Relaxed point defects in Zn4Se3S (R3m)

Each is one defect in a periodic cell, named by the atoms that it adds and removes. Nearby atoms may have rearranged, and its site needn't be the most stable one. Unless it was free, the lattice is the bulk crystal's, which may come from another functional.

One interstitial C atom (CS7Se21Zn28, charge +2), loosely relaxed in r2SCAN:
57
Lattice="-9.8931 3.4271 0 -1.9786 10.2812 0 -1.9786 -1.1424 -12.9302" pbc="T T T"
C -3.952 9.128 -11.24
S -7.869 2.239 -10.662
S -3.94 2.34 -10.663
S -5.967 5.68 -10.66
S -9.823 5.757 -10.664
S -11.846 9.057 -10.673
S -7.969 9.167 -10.665
Zn -5.929 3.414 -9.953
Zn -11.801 6.8 -9.901
Zn -7.88 6.923 -9.906
Zn -9.951 10.249 -9.894
Zn -4.532 0.352 -9.722
Zn -9.286 3.756 -9.723
Zn -3.948 6.166 -9.717
S -3.969 9.123 -9.71
Se -5.922 3.422 -7.495
Se -1.958 3.438 -7.482
Se -7.918 6.845 -7.485
Se -9.865 10.267 -7.472
Se -9.853 3.445 -7.416
Se -3.95 6.81 -7.405
Se -5.957 10.295 -7.416
Zn -5.968 1.179 -6.553
Zn -1.963 1.194 -6.609
Zn -3.944 4.494 -6.554
Zn -7.838 4.596 -6.556
Zn -9.872 7.993 -6.601
Zn -5.97 7.967 -6.604
Zn -11.811 11.395 -6.611
Se -1.965 1.136 -4.189
Se -7.894 4.558 -4.152
Se -3.946 4.558 -4.151
Se -9.88 7.995 -4.179
Se -5.92 7.986 -4.187
Se -11.863 11.417 -4.195
Se -7.896 11.413 -4.151
Zn -7.901 2.265 -3.362
Zn -9.876 5.712 -3.363
Zn -1.955 5.711 -3.351
Zn -3.941 9.134 -3.379
Zn -3.931 2.273 -3.336
Zn -5.915 5.707 -3.336
Zn -7.896 9.118 -3.344
Se -3.947 2.283 -0.897
Se -9.875 5.734 -0.917
Se -5.91 5.71 -0.897
Se -1.963 5.696 -0.905
Se -7.899 9.125 -0.901
Se -3.975 9.12 -0.93
Se -9.853 12.542 -0.918
Zn -9.878 3.418 -0.259
Zn -5.918 3.437 -0.091
Zn -1.972 3.415 -0.091
Zn -7.873 6.845 -0.094
Zn -3.918 6.84 -0.089
Zn -9.879 10.253 -0.099
Zn -5.928 10.289 -0.098

One interstitial C atom (CS7Se21Zn28, charge +4), loosely relaxed in r2SCAN:
57
Lattice="-9.8931 3.4271 0 -1.9786 10.2812 0 -1.9786 -1.1424 -12.9302" pbc="T T T"
Zn -11.623 2.432 -12.85
C -6.486 7.689 -11.597
S -6.053 6.224 -10.818
S -7.489 8.824 -10.82
S -3.931 2.241 -10.631
S -7.941 2.256 -10.643
S -9.962 5.727 -10.61
S -11.989 9.101 -10.63
S -3.767 9.211 -10.561
Zn -3.566 0.129 -9.754
Zn -9.782 3.529 -9.785
Zn -11.913 6.85 -9.823
Zn -3.817 7.02 -9.796
Zn -5.928 2.75 -9.674
Zn -10.481 10.528 -9.697
Zn -8.22 6.739 -9.591
Se -9.909 3.407 -7.386
Se -2.011 3.418 -7.432
Se -5.968 3.471 -7.443
Se -3.986 6.855 -7.426
Se -9.872 10.246 -7.441
Se -5.964 10.285 -7.415
Se -7.941 6.845 -7.292
Zn -5.948 1.195 -6.581
Zn -1.981 1.159 -6.579
Zn -3.958 4.565 -6.61
Zn -5.935 8.007 -6.573
Zn -11.856 11.384 -6.582
Zn -7.962 4.535 -6.527
Zn -9.962 7.969 -6.548
Se -3.98 4.576 -4.188
Se -7.945 11.418 -4.165
Se -1.986 1.189 -4.129
Se -7.905 4.55 -4.122
Se -9.907 7.978 -4.138
Se -5.99 7.978 -4.124
Se -11.862 11.381 -4.142
Zn -3.97 9.142 -3.915
Zn -4.009 2.304 -3.393
Zn -1.997 5.653 -3.363
Zn -7.918 2.29 -3.345
Zn -9.85 5.7 -3.33
Zn -5.924 5.682 -3.337
Zn -7.964 9.156 -3.343
Se -3.952 2.424 -0.936
Se -1.869 5.641 -0.91
Se -9.871 5.724 -0.881
Se -5.994 5.704 -0.877
Se -7.953 9.142 -0.881
Se -9.902 12.548 -0.894
Se -3.977 9.12 -0.449
Zn -3.894 6.541 -0.279
Zn -6.14 10.492 -0.298
Zn -5.969 3.42 -0.066
Zn -1.935 3.387 -0.027
Zn -7.912 6.89 -0.005
Zn -9.885 10.32 -0.019

One interstitial C atom (CS7Se21Zn28, atomic moments summing to 1.2 μB), loosely relaxed in r2SCAN:
57
Lattice="-9.8931 3.4271 0 -1.9786 10.2812 0 -1.9786 -1.1424 -12.9302" pbc="T T T"
C -3.941 8.415 -11.066
S -5.997 5.66 -10.65
S -11.797 9.058 -10.662
S -7.941 2.267 -10.613
S -4.002 2.438 -10.609
S -9.79 5.838 -10.616
S -7.885 9.212 -10.632
S -1.968 -0.398 -10.284
Zn -3.941 6.694 -10.102
Zn -6.001 3.45 -9.901
Zn -11.822 6.851 -9.905
Zn -7.833 6.951 -9.913
Zn -9.909 10.261 -9.91
Zn -4.192 0.271 -9.784
Zn -9.626 3.665 -9.777
Se -3.946 6.861 -7.588
Se -1.958 3.432 -7.46
Se -7.899 6.869 -7.463
Se -9.882 10.275 -7.455
Se -5.928 3.441 -7.447
Se -9.839 3.466 -7.362
Se -5.96 10.319 -7.377
Zn -3.936 4.607 -6.652
Zn -5.891 7.983 -6.667
Zn -11.882 11.403 -6.661
Zn -5.956 1.17 -6.568
Zn -1.963 1.167 -6.589
Zn -7.857 4.611 -6.55
Zn -9.871 7.994 -6.592
Se -3.944 4.565 -4.195
Se -5.921 7.962 -4.22
Se -11.872 11.4 -4.211
Se -1.965 1.139 -4.146
Se -7.906 4.564 -4.126
Se -9.876 7.969 -4.141
Se -7.897 11.406 -4.148
Zn -3.959 9.114 -3.38
Zn -9.885 12.538 -3.37
Zn -3.94 2.288 -3.319
Zn -5.909 5.692 -3.324
Zn -1.964 5.702 -3.328
Zn -7.878 9.107 -3.336
Zn -9.884 5.688 -3.241
Se -4.01 9.07 -0.95
Se -3.941 2.269 -0.871
Se -5.93 5.667 -0.887
Se -1.966 5.666 -0.884
Se -7.883 9.067 -0.895
Se -9.813 12.476 -0.943
Se -9.885 5.586 -0.797
Zn -1.956 10.02 -0.101
Zn -9.85 10.208 -0.057
Zn -5.93 3.399 -0.026
Zn -1.948 3.384 -0.012
Zn -7.9 6.793 -0.017
Zn -3.955 6.806 -0.045
Zn -5.921 10.262 -0.046

One interstitial C atom (CS7Se21Zn28, charge -2), loosely relaxed in r2SCAN:
57
Lattice="-9.8931 3.4271 0 -1.9786 10.2812 0 -1.9786 -1.1424 -12.9302" pbc="T T T"
Zn -7.946 2.428 -12.896
Zn -5.962 6.203 -12.901
Zn -4.43 2.901 -12.556
C -5.87 6.168 -10.939
S -5.226 4.504 -10.803
S -3.862 9.222 -10.665
S -8.026 2.115 -10.567
S -9.849 5.745 -10.608
S -11.944 9.1 -10.637
S -7.934 9.098 -10.621
S -3.853 1.956 -10.464
Zn -7.601 6.704 -10.181
Zn -4.237 6.968 -10.148
Zn -11.921 6.812 -9.964
Zn -9.976 10.118 -9.95
Zn -9.875 3.505 -9.929
Zn -5.911 10.046 -9.896
Zn -6.017 2.848 -9.618
Se -7.905 6.803 -7.556
Se -3.99 6.849 -7.572
Se -1.998 3.445 -7.49
Se -9.933 3.453 -7.464
Se -9.905 10.241 -7.456
Se -5.965 10.21 -7.406
Se -5.993 3.339 -7.259
Zn -2.028 1.174 -6.652
Zn -3.977 4.597 -6.673
Zn -9.853 7.938 -6.659
Zn -11.913 11.41 -6.706
Zn -7.972 4.599 -6.565
Zn -5.954 7.905 -6.609
Zn -7.931 11.319 -6.502
Se -11.884 11.525 -4.26
Se -2.001 1.287 -4.208
Se -3.993 4.661 -4.198
Se -5.953 8.036 -4.163
Se -9.884 8.062 -4.202
Se -7.949 4.651 -4.114
Se -7.926 11.458 -4.068
Zn -1.976 5.809 -3.403
Zn -3.971 9.265 -3.444
Zn -7.941 2.357 -3.289
Zn -3.964 2.399 -3.271
Zn -7.918 9.166 -3.251
Zn -9.913 5.815 -3.211
Zn -5.947 5.771 -3.232
Se -2.053 6.012 -1.024
Se -3.983 9.491 -1.044
Se -9.933 12.712 -0.852
Se -3.983 2.483 -0.824
Se -5.908 5.861 -0.82
Se -10.054 5.997 -0.816
Se -7.923 9.239 -0.827
Zn -9.911 3.703 -0.06
Zn -7.959 6.9 -0.011
Zn -9.944 10.377 -0.021
Zn -5.951 10.459 -0.002

One interstitial C atom (CS7Se21Zn28, charge -1, atomic moments summing to 0.6 μB), relaxed in r2SCAN:
57
Lattice="-9.8931 3.4271 0 -1.9786 10.2812 0 -1.9786 -1.1424 -12.9302" pbc="T T T"
Zn -7.935 2.379 -12.926
Zn -4.005 2.415 -12.895
Zn -9.895 5.776 -12.915
Zn -5.918 6.005 -12.812
S -5.271 4.738 -10.671
C -5.914 6.341 -10.747
S -3.89 9.333 -10.663
S -3.915 2.096 -10.587
S -8.085 2.168 -10.603
S -9.872 5.813 -10.597
S -11.961 9.166 -10.629
S -7.969 9.206 -10.615
Zn -7.705 6.872 -10.085
Zn -4.15 7.1 -10.111
Zn -11.947 6.878 -9.951
Zn -9.891 3.578 -9.892
Zn -10.001 10.19 -9.923
Zn -5.943 10.186 -9.91
Zn -6.105 2.912 -9.738
Se -4.009 6.878 -7.56
Se -2.011 3.452 -7.484
Se -7.921 6.836 -7.528
Se -9.929 10.273 -7.45
Se -9.925 3.46 -7.438
Se -5.973 10.253 -7.438
Se -5.986 3.351 -7.35
Zn -3.99 4.609 -6.682
Zn -9.878 7.974 -6.656
Zn -11.934 11.417 -6.664
Zn -2.03 1.174 -6.644
Zn -7.939 4.6 -6.589
Zn -5.962 7.956 -6.613
Zn -7.944 11.353 -6.534
Se -2.014 1.221 -4.195
Se -3.989 4.646 -4.201
Se -5.956 8.033 -4.158
Se -9.91 8.051 -4.196
Se -11.901 11.484 -4.212
Se -7.921 4.636 -4.13
Se -7.94 11.449 -4.105
Zn -3.976 9.216 -3.366
Zn -7.949 2.338 -3.314
Zn -3.977 2.371 -3.32
Zn -9.918 5.779 -3.323
Zn -1.992 5.776 -3.331
Zn -7.932 9.157 -3.286
Zn -5.925 5.772 -3.235
Se -3.986 2.396 -0.874
Se -2.035 5.829 -0.91
Se -9.927 5.855 -0.89
Se -7.927 9.207 -0.852
Se -3.983 9.331 -0.934
Se -9.918 12.652 -0.873
Se -5.889 5.832 -0.791
Zn -9.897 3.574 -0.053
Zn -9.931 10.338 -0.013
Zn -5.96 10.399 0

One interstitial C atom (CS7Se21Zn28, charge +1, atomic moments summing to 0.7 μB), loosely relaxed in r2SCAN:
57
Lattice="-9.8931 3.4271 0 -1.9786 10.2812 0 -1.9786 -1.1424 -12.9302" pbc="T T T"
C -3.96 8.528 -11.018
S -5.982 5.687 -10.667
S -11.824 9.06 -10.683
S -7.942 9.187 -10.652
S -7.88 2.258 -10.635
S -3.968 2.388 -10.64
S -9.814 5.794 -10.645
Zn -3.937 6.678 -10.091
S -1.964 -0.563 -9.945
Zn -5.938 3.464 -9.922
Zn -11.821 6.836 -9.89
Zn -7.855 6.93 -9.911
Zn -9.946 10.253 -9.899
Zn -4.42 0.334 -9.738
Zn -9.39 3.733 -9.73
Se -3.945 6.849 -7.584
Se -5.922 3.439 -7.474
Se -1.953 3.43 -7.465
Se -7.895 6.864 -7.474
Se -9.874 10.27 -7.46
Se -9.826 3.458 -7.375
Se -5.973 10.314 -7.388
Zn -5.89 7.965 -6.653
Zn -11.873 11.382 -6.654
Zn -5.976 1.187 -6.551
Zn -1.959 1.176 -6.597
Zn -3.935 4.596 -6.649
Zn -9.863 7.987 -6.592
Zn -7.837 4.615 -6.545
Se -1.96 1.131 -4.163
Se -3.942 4.568 -4.205
Se -9.879 7.96 -4.151
Se -5.907 7.972 -4.213
Se -11.863 11.404 -4.213
Se -7.91 4.562 -4.131
Se -7.903 11.407 -4.139
Zn -7.911 2.265 -3.36
Zn -7.883 9.1 -3.356
Zn -3.938 9.117 -3.371
Zn -3.934 2.292 -3.349
Zn -9.886 5.683 -3.254
Zn -5.908 5.694 -3.347
Zn -1.962 5.701 -3.347
Se -3.95 2.269 -0.902
Se -5.931 5.673 -0.907
Se -1.975 5.666 -0.899
Se -7.885 9.075 -0.912
Se -3.997 9.079 -0.925
Se -9.839 12.492 -0.909
Se -9.891 5.597 -0.792
Zn -5.921 3.408 -0.059
Zn -1.967 3.385 -0.062
Zn -7.9 6.799 -0.062
Zn -3.96 6.799 -0.072
Zn -1.969 10.083 -0.079
Zn -9.857 10.201 -0.087
Zn -5.932 10.272 -0.079

One interstitial C atom (CS7Se21Zn28, charge +3, atomic moments summing to 0.6 μB), relaxed in r2SCAN:
57
Lattice="-9.8931 3.4271 0 -1.9786 10.2812 0 -1.9786 -1.1424 -12.9302" pbc="T T T"
Zn -11.724 2.362 -12.883
C -6.49 7.69 -11.627
S -6.007 6.23 -10.806
S -7.467 8.879 -10.81
S -3.926 2.236 -10.623
S -7.948 2.256 -10.635
S -9.955 5.724 -10.607
S -11.984 9.095 -10.622
S -3.799 9.194 -10.574
Zn -3.712 0.029 -9.832
Zn -9.839 3.51 -9.81
Zn -11.906 6.84 -9.828
Zn -3.9 6.971 -9.838
Zn -5.926 2.768 -9.686
Zn -8.174 6.773 -9.662
Zn -10.481 10.519 -9.699
Se -9.902 3.41 -7.398
Se -1.991 3.424 -7.426
Se -5.953 3.475 -7.438
Se -3.968 6.868 -7.428
Se -9.862 10.265 -7.432
Se -5.938 10.29 -7.428
Se -7.921 6.849 -7.338
Zn -5.908 1.189 -6.582
Zn -1.973 1.158 -6.581
Zn -3.938 4.586 -6.612
Zn -9.926 7.975 -6.567
Zn -5.927 8.016 -6.58
Zn -11.856 11.396 -6.569
Zn -7.958 4.548 -6.547
Se -3.974 4.575 -4.184
Se -7.94 11.424 -4.161
Se -1.978 1.188 -4.125
Se -7.909 4.561 -4.133
Se -9.906 7.985 -4.149
Se -5.99 7.977 -4.126
Se -11.855 11.393 -4.125
Zn -3.973 9.141 -3.844
Zn -3.998 2.301 -3.375
Zn -7.906 2.304 -3.318
Zn -9.85 5.713 -3.302
Zn -5.922 5.681 -3.324
Zn -1.993 5.662 -3.345
Zn -7.961 9.16 -3.33
Se -3.95 2.402 -0.922
Se -9.865 5.712 -0.863
Se -5.989 5.704 -0.873
Se -1.895 5.65 -0.897
Se -7.957 9.141 -0.876
Se -9.892 12.554 -0.879
Se -3.968 9.133 -0.507
Zn -3.909 6.579 -0.217
Zn -6.127 10.465 -0.232
Zn -5.96 3.421 -0.06
Zn -1.933 3.388 -0.022
Zn -7.91 6.886 -0.001
Zn -9.895 10.316 -0.016
